Relaxed structures: Si0.28125Ge0.71875/Si on Si0.875Ge0.125(001)

Each layer is strained to the substrate's lattice, and an alloy is one quasirandom cell.

Bulk Si0.28125Ge0.71875, strained in its (001) plane (23 Ge and 9 Si atoms), relaxed in r2SCAN+rVV10:
32
Lattice="7.7202 0 0 0 7.7202 0 0 0 11.3449" pbc="T T T"
Ge 0.009 3.882 0.686
Si 3.85 3.887 0.693
Si 0.005 7.696 0.737
Ge 3.856 7.692 0.744
Si 1.904 0.012 2.123
Ge 1.952 3.846 2.123
Ge 5.768 3.873 2.098
Si 5.818 7.708 2.101
Si 1.929 1.905 3.501
Ge 5.791 1.9 3.504
Ge 1.904 5.817 3.536
Ge 5.818 5.821 3.541
Ge 0.029 1.922 4.928
Ge 3.83 1.914 4.928
Si 0.005 5.798 4.953
Ge 3.857 5.805 4.953
Ge 0.004 3.886 6.346
Ge 3.829 0 6.404
Ge 3.857 3.859 6.37
Ge 0.03 7.694 6.381
Ge 1.921 3.872 7.811
Ge 5.8 3.869 7.806
Si 1.929 7.708 7.811
Ge 5.79 7.712 7.805
Ge 1.926 1.899 9.206
Ge 5.794 1.926 9.229
Ge 1.93 5.822 9.257
Ge 5.79 5.795 9.281
Ge 0.004 1.891 10.664
Ge 3.855 1.944 10.664
Si 0.009 5.825 10.667
Si 3.851 5.779 10.667

A superlattice of the two layers (33 Ge and 63 Si atoms), relaxed in r2SCAN:
96
Lattice="7.7202 0 0 0 7.7202 0 0 0 33.2533" pbc="T T T"
Si 0.005 0.005 0.711
Ge 0.003 3.857 0.668
Si 3.856 3.863 0.678
Ge 3.856 7.718 0.723
Si 1.901 0.021 2.103
Ge 1.953 3.838 2.105
Ge 5.767 3.865 2.09
Si 5.82 7.716 2.082
Si 1.928 1.904 3.493
Ge 5.791 1.897 3.5
Ge 1.902 5.818 3.514
Ge 5.82 5.824 3.522
Ge 0.03 1.92 4.925
Ge 3.829 1.912 4.923
Si 0.005 5.799 4.94
Ge 3.857 5.804 4.938
Ge 0.005 3.888 6.341
Ge 3.856 3.86 6.366
Ge 0.031 7.691 6.378
Ge 3.828 7.717 6.4
Ge 1.921 3.873 7.812
Ge 5.8 3.87 7.807
Si 1.929 7.705 7.811
Ge 5.79 7.709 7.806
Ge 1.926 1.897 9.209
Ge 5.794 1.925 9.234
Ge 1.93 5.822 9.262
Ge 5.79 5.794 9.288
Ge 0.006 1.888 10.673
Ge 3.854 1.943 10.672
Si 0.01 5.826 10.675
Si 3.85 5.779 10.676
Ge 0.011 3.883 12.04
Si 3.848 3.887 12.047
Si 0.005 7.694 12.095
Ge 3.856 7.691 12.102
Ge 5.767 3.874 13.449
Si 1.903 0.01 13.485
Ge 1.952 3.847 13.483
Si 5.818 7.705 13.461
Si 1.929 1.904 14.863
Ge 5.79 1.905 14.857
Ge 1.902 5.816 14.906
Ge 5.819 5.815 14.902
Ge 0.026 1.927 16.291
Ge 3.834 1.915 16.292
Si 0 5.792 16.329
Ge 3.861 5.802 16.329
Si 3.856 0.007 17.718
Si 0.004 3.876 17.681
Si 3.856 3.852 17.693
Si 0.004 7.704 17.688
Si 5.797 0.004 19.043
Si 1.927 3.862 19.04
Si 5.793 3.856 19.032
Si 1.924 7.719 19.052
Si 1.926 1.933 20.397
Si 5.794 1.933 20.396
Si 1.929 5.788 20.4
Si 5.791 5.788 20.39
Si 3.86 1.931 21.747
Si 3.862 5.79 21.749
Si 0 1.932 21.753
Si 7.718 5.789 21.75
Si -0.001 0 23.104
Si 3.861 0.001 23.102
Si -0.001 3.861 23.106
Si 3.861 3.86 23.103
Si 1.931 0 24.457
Si 5.79 0.001 24.458
Si 1.93 3.861 24.457
Si 5.79 3.861 24.458
Si 1.93 1.931 25.811
Si 5.79 1.931 25.811
Si 1.93 5.79 25.811
Si 5.79 5.79 25.811
Si -0.001 1.931 27.165
Si 3.861 1.933 27.165
Si 0 5.791 27.164
Si 3.86 5.789 27.163
Si -0.001 0 28.518
Si 3.861 0 28.512
Si 0 3.861 28.52
Si 3.861 3.862 28.522
Si 1.934 0.002 29.864
Si 5.786 0.001 29.868
Si 1.928 3.86 29.875
Si 5.792 3.861 29.878
Si 1.933 1.925 31.225
Si 5.787 1.925 31.226
Si 1.931 5.797 31.22
Si 5.789 5.797 31.23
Si 0 1.9 32.566
Si 3.86 1.944 32.578
Si 0.006 5.824 32.574
Si 3.854 5.777 32.577
